Relaxed structures from a DFT study of the ligand transfer F* + Al(CH3)3 → CH3* + AlF(CH3)2, which hands CH3 to a top Hf atom (originally bonded to 5 F and 1 O) on amorphous HfO2 with 6.7 F per nm²

They can include metastable forms and reference structures, such as a clean host or a free molecule. Learned potentials proposed many of the starting structures, and made any amorphous part.

A slab (AlC3F8H15Hf28O55), relaxed in r2SCAN+rVV10 with the first 49 atoms held:
110
Lattice="11.0452 0 0 -0.3012 10.8186 0 0 0 30" pbc="T T F"
H 3.936 6.808 6
O 4.147 7.473 6.655
H 0.503 1.544 7.021
H 2.618 3.776 7.005
O 1.034 0.885 7.479
O 1.971 3.436 7.627
H 6.892 8.544 7.691
O 1.544 9.102 7.87
O 9.528 8.735 8.066
Hf 3.057 7.979 8.209
H 4.377 10.627 8.22
O 2.018 6.307 8.3
O 4.565 9.685 8.312
O 6.901 8.257 8.61
Hf -0.088 9.996 8.559
O 10.165 4.413 8.75
Hf 2.333 1.742 8.914
O 4.261 1.958 8.916
Hf 1.026 4.792 8.981
H 6.879 6.044 8.958
O 9.872 0.572 9.287
O 6.962 5.309 9.578
O 7.571 2.533 9.751
Hf 8.725 8.243 9.782
O 1.72 0.124 9.932
Hf 5.617 9.168 10.042
O 1.548 3.061 10.13
Hf 8.717 4.309 10.109
O 3.958 7.954 10.117
Hf 5.618 2.347 10.356
O 9.403 6.454 10.389
O 10.53 9.066 10.431
O 5.564 0.263 10.567
Hf 8.797 1.012 10.78
O 7.66 9.826 10.836
O 0.983 5.385 10.872
O 5.046 4.194 10.951
O 6.887 7.56 10.973
O 9.74 2.813 11.216
Hf 6.206 5.764 11.69
O 1.466 8.172 11.661
Hf 0.733 10.249 11.7
Hf -0.152 6.857 11.828
Hf 0.517 3.438 11.92
O 7.726 4.499 11.956
O 4.279 2.079 12.061
O 6.846 1.814 12.203
Hf 3.387 7.977 12.179
O 5.192 9.052 12.168
O 9.964 0.18 12.252
O 0.987 1.494 12.349
O 4.192 6.139 12.367
Hf 5.162 0.311 12.643
O 10.293 5.051 12.599
O 2.777 10.199 12.586
Hf 4.051 3.951 12.841
O 9.395 8.119 12.816
Hf 7.386 8.703 12.752
O 2.071 4.09 13.17
O 6.838 6.833 13.404
O 6.715 10.463 13.517
Hf 7.427 3.178 13.588
O 5.789 4.362 13.681
O 0.425 9.893 13.727
O 0.386 6.883 13.928
Hf 10.746 1.059 13.989
O -0.047 3.152 14.187
O 2.985 8.091 14.228
O 8.814 1.754 14.292
O 4.478 0.072 14.555
Hf 10.293 5.147 14.582
O 3.775 2.702 14.672
O 8.317 4.733 14.725
Hf 10.132 8.594 14.765
Hf 2.223 10.118 14.758
O 7.852 8.661 14.921
O 1.536 1.18 15.031
O 6.466 1.913 14.999
Hf 1.867 3.304 15.111
Hf 7.837 0.208 15.184
Hf 7.471 6.572 15.248
O 3.333 5.181 15.347
O 9.532 10.49 15.327
Hf 1.923 6.853 15.404
O 9.462 6.814 15.62
O 0.854 5.06 15.775
Hf 4.761 1.541 15.913
F 5.527 7.132 15.922
O 0.977 8.627 15.854
F 6.443 0.132 16.703
F 3.359 0.152 16.667
H 9.999 2.99 16.707
F 6.707 5.306 16.76
Hf 4.61 5.458 16.812
H 10.592 1.345 17.045
F 4.961 3.385 16.964
F 2.314 3.049 17.108
F 3.167 7.026 17.058
C 10.435 2.339 17.477
H 9.646 2.225 18.235
H 0.208 5.479 18.405
Al 0.986 3.003 18.5
F 4.306 5.352 18.672
C 0.839 4.879 19.07
H 1.808 5.383 19.148
H 1.951 0.703 19.171
C 1.808 1.666 19.672
H 2.792 1.995 20.025
H 0.39 4.944 20.067
H 1.214 1.469 20.569

A slab (AlC3F8H15Hf28O55), relaxed in r2SCAN+rVV10 with the first 49 atoms held:
110
Lattice="11.0452 0 0 -0.3012 10.8186 0 0 0 30" pbc="T T F"
H 3.936 6.808 6
O 4.147 7.473 6.655
H 0.503 1.544 7.021
H 2.618 3.776 7.005
O 1.034 0.885 7.479
O 1.971 3.436 7.627
H 6.892 8.544 7.691
O 1.544 9.102 7.87
O 9.528 8.735 8.066
Hf 3.057 7.979 8.209
H 4.377 10.627 8.22
O 2.018 6.307 8.3
O 4.565 9.685 8.312
O 6.901 8.257 8.61
Hf -0.088 9.996 8.559
O 10.165 4.413 8.75
Hf 2.333 1.742 8.914
O 4.261 1.958 8.916
Hf 1.026 4.792 8.981
H 6.879 6.044 8.958
O 9.872 0.572 9.287
O 6.962 5.309 9.578
O 7.571 2.533 9.751
Hf 8.725 8.243 9.782
O 1.72 0.124 9.932
Hf 5.617 9.168 10.042
O 1.548 3.061 10.13
Hf 8.717 4.309 10.109
O 3.958 7.954 10.117
Hf 5.618 2.347 10.356
O 9.403 6.454 10.389
O 10.53 9.066 10.431
O 5.564 0.263 10.567
Hf 8.797 1.012 10.78
O 7.66 9.826 10.836
O 0.983 5.385 10.872
O 5.046 4.194 10.951
O 6.887 7.56 10.973
O 9.74 2.813 11.216
Hf 6.206 5.764 11.69
O 1.466 8.172 11.661
Hf 0.733 10.249 11.7
Hf -0.152 6.857 11.828
Hf 0.517 3.438 11.92
O 7.726 4.499 11.956
O 4.279 2.079 12.061
O 6.846 1.814 12.203
Hf 3.387 7.977 12.179
O 5.192 9.052 12.168
O 9.951 0.178 12.262
O 0.979 1.497 12.352
O 4.186 6.152 12.358
O 10.295 5.05 12.616
O 2.781 10.205 12.588
Hf 5.147 0.316 12.657
Hf 7.393 8.705 12.733
Hf 4.039 3.958 12.822
O 9.416 8.123 12.817
O 2.05 4.094 13.169
O 6.878 6.835 13.385
O 6.703 10.452 13.499
Hf 7.391 3.17 13.614
O 5.784 4.391 13.65
O 0.425 9.901 13.731
O 0.411 6.859 13.932
Hf 10.73 1.065 13.99
O -0.053 3.148 14.231
O 2.973 8.112 14.244
O 8.807 1.778 14.32
O 3.787 2.725 14.549
O 4.458 0.136 14.576
Hf 10.301 5.125 14.598
O 8.31 4.74 14.771
Hf 10.136 8.625 14.766
Hf 2.238 10.131 14.762
O 7.881 8.675 14.909
O 1.52 1.194 15.035
O 6.442 1.878 15.045
Hf 1.908 3.285 15.098
Hf 7.812 0.191 15.174
Hf 7.513 6.617 15.242
O 3.343 5.265 15.259
Hf 1.883 6.874 15.389
O 9.539 10.516 15.356
O 9.502 6.827 15.614
F 5.443 7.156 15.665
O 0.872 5.025 15.824
O 0.959 8.625 15.872
Hf 4.666 1.627 15.961
F 5.271 3.702 16.463
F 3.31 0.053 16.635
Hf 4.615 5.57 16.669
F 6.244 10.763 16.691
F 2.843 2.802 16.863
F 6.756 5.716 16.953
F 3.126 6.95 17.149
H 5.964 2.146 17.925
H 4.137 1.892 18.218
C 5.148 1.968 18.635
F 4.325 4.942 18.562
H 5.355 1.034 19.156
H 7.414 4.493 19.272
Al 5.032 3.627 19.798
C 6.785 4.428 20.166
H 6.707 5.439 20.579
H 2.635 3.293 20.664
H 7.348 3.84 20.899
C 3.595 3.559 21.119
H 3.453 4.515 21.631
H 3.79 2.812 21.895

A slab (AlC3F8H15Hf28O55), relaxed in r2SCAN+rVV10 with the first 49 atoms held:
110
Lattice="11.0452 0 0 -0.3012 10.8186 0 0 0 30" pbc="T T F"
H 3.936 6.808 6
O 4.147 7.473 6.655
H 0.503 1.544 7.021
H 2.618 3.776 7.005
O 1.034 0.885 7.479
O 1.971 3.436 7.627
H 6.892 8.544 7.691
O 1.544 9.102 7.87
O 9.528 8.735 8.066
Hf 3.057 7.979 8.209
H 4.377 10.627 8.22
O 2.018 6.307 8.3
O 4.565 9.685 8.312
O 6.901 8.257 8.61
Hf -0.088 9.996 8.559
O 10.165 4.413 8.75
Hf 2.333 1.742 8.914
O 4.261 1.958 8.916
Hf 1.026 4.792 8.981
H 6.879 6.044 8.958
O 9.872 0.572 9.287
O 6.962 5.309 9.578
O 7.571 2.533 9.751
Hf 8.725 8.243 9.782
O 1.72 0.124 9.932
Hf 5.617 9.168 10.042
O 1.548 3.061 10.13
Hf 8.717 4.309 10.109
O 3.958 7.954 10.117
Hf 5.618 2.347 10.356
O 9.403 6.454 10.389
O 10.53 9.066 10.431
O 5.564 0.263 10.567
Hf 8.797 1.012 10.78
O 7.66 9.826 10.836
O 0.983 5.385 10.872
O 5.046 4.194 10.951
O 6.887 7.56 10.973
O 9.74 2.813 11.216
Hf 6.206 5.764 11.69
O 1.466 8.172 11.661
Hf 0.733 10.249 11.7
Hf -0.152 6.857 11.828
Hf 0.517 3.438 11.92
O 7.726 4.499 11.956
O 4.279 2.079 12.061
O 6.846 1.814 12.203
Hf 3.387 7.977 12.179
O 5.192 9.052 12.168
O 9.94 0.183 12.268
O 0.97 1.495 12.352
O 4.176 6.145 12.358
Hf 5.152 0.32 12.647
O 10.304 5.042 12.613
O 2.768 10.195 12.581
Hf 7.387 8.708 12.749
Hf 4.04 3.964 12.814
O 9.402 8.116 12.824
O 2.054 4.093 13.198
O 6.85 6.84 13.383
O 6.692 10.462 13.526
Hf 7.39 3.179 13.609
O 5.784 4.401 13.639
O 0.405 9.891 13.732
O 0.404 6.856 13.939
Hf 10.726 1.055 13.997
O 2.981 8.1 14.235
O 8.793 1.77 14.337
O -0.045 3.137 14.254
O 4.434 0.146 14.549
O 3.813 2.762 14.562
Hf 10.313 5.131 14.598
O 8.328 4.729 14.727
Hf 10.12 8.604 14.779
Hf 2.221 10.106 14.758
O 7.849 8.657 14.923
O 1.53 1.173 15.02
O 6.413 1.937 15.021
Hf 1.916 3.281 15.13
Hf 7.78 0.231 15.194
Hf 7.471 6.573 15.23
O 3.381 5.239 15.398
Hf 1.929 6.854 15.404
O 9.504 10.508 15.36
O 9.471 6.809 15.622
O 0.883 5.015 15.831
F 5.479 7.1 15.797
Hf 4.632 1.611 15.931
O 0.956 8.611 15.862
F 3.057 10.811 16.64
F 6.415 0.158 16.729
F 6.747 5.413 16.804
F 2.842 2.566 16.85
F 5.154 3.51 16.931
Hf 4.605 5.507 16.889
F 3.126 7.087 17.093
H 5.443 7.478 18.175
F 3.305 4.784 18.32
C 5.363 6.707 18.954
H 6.354 6.274 19.105
H 2.08 7.551 19.601
Al 3.796 5.654 19.842
H 5.194 7.355 19.829
C 2.327 6.817 20.373
H 5.337 3.693 20.482
H 1.416 6.247 20.58
C 4.613 4.322 21.011
H 2.555 7.375 21.286
H 3.868 3.651 21.448
H 5.147 4.78 21.849

A slab (CF7H9Hf28O55), relaxed in r2SCAN+rVV10 with the first 49 atoms held:
100
Lattice="11.0452 0 0 -0.3012 10.8186 0 0 0 30" pbc="T T F"
H 3.936 6.808 6
O 4.147 7.473 6.655
H 0.503 1.544 7.021
H 2.618 3.776 7.005
O 1.034 0.885 7.479
O 1.971 3.436 7.627
H 6.892 8.544 7.691
O 1.544 9.102 7.87
O 9.528 8.735 8.066
Hf 3.057 7.979 8.209
H 4.377 10.627 8.22
O 2.018 6.307 8.3
O 4.565 9.685 8.312
O 6.901 8.257 8.61
Hf -0.088 9.996 8.559
O 10.165 4.413 8.75
Hf 2.333 1.742 8.914
O 4.261 1.958 8.916
Hf 1.026 4.792 8.981
H 6.879 6.044 8.958
O 9.872 0.572 9.287
O 6.962 5.309 9.578
O 7.571 2.533 9.751
Hf 8.725 8.243 9.782
O 1.72 0.124 9.932
Hf 5.617 9.168 10.042
O 1.548 3.061 10.13
Hf 8.717 4.309 10.109
O 3.958 7.954 10.117
Hf 5.618 2.347 10.356
O 9.403 6.454 10.389
O 10.53 9.066 10.431
O 5.564 0.263 10.567
Hf 8.797 1.012 10.78
O 7.66 9.826 10.836
O 0.983 5.385 10.872
O 5.046 4.194 10.951
O 6.887 7.56 10.973
O 9.74 2.813 11.216
Hf 6.206 5.764 11.69
O 1.466 8.172 11.661
Hf 0.733 10.249 11.7
Hf -0.152 6.857 11.828
Hf 0.517 3.438 11.92
O 7.726 4.499 11.956
O 4.279 2.079 12.061
O 6.846 1.814 12.203
Hf 3.387 7.977 12.179
O 5.192 9.052 12.168
O 9.942 0.186 12.271
O 0.973 1.495 12.354
O 4.181 6.144 12.36
O 10.299 5.04 12.61
O 2.768 10.194 12.584
Hf 5.16 0.322 12.651
Hf 7.389 8.705 12.745
Hf 4.037 3.961 12.815
O 9.404 8.116 12.821
O 2.05 4.092 13.187
O 6.85 6.841 13.395
O 6.704 10.459 13.515
Hf 7.39 3.179 13.608
O 5.776 4.397 13.659
O 0.41 9.893 13.732
O 0.402 6.852 13.933
Hf 10.735 1.062 14.001
O 2.975 8.085 14.23
O 8.799 1.779 14.343
O -0.042 3.143 14.255
O 3.798 2.724 14.54
O 4.446 0.107 14.553
Hf 10.302 5.13 14.596
O 8.316 4.737 14.743
Hf 10.126 8.613 14.774
Hf 2.224 10.103 14.758
O 7.865 8.672 14.92
O 1.536 1.173 15.031
O 6.404 1.905 14.977
Hf 1.919 3.303 15.13
Hf 7.788 0.228 15.186
Hf 7.494 6.603 15.247
O 3.307 5.154 15.373
Hf 1.917 6.847 15.403
O 9.516 10.516 15.362
O 9.485 6.821 15.625
O 0.848 5.022 15.849
F 5.53 7.173 15.845
Hf 4.632 1.6 15.911
O 0.958 8.607 15.864
F 3.355 0.015 16.645
F 6.444 0.17 16.732
Hf 4.668 5.476 16.747
F 5.222 3.493 16.807
F 2.869 2.633 16.869
F 6.801 5.51 16.893
F 3.203 7.069 17.015
H 3.08 4.869 18.925
C 4.103 5.257 18.852
H 4.761 4.551 19.367
H 4.122 6.213 19.383
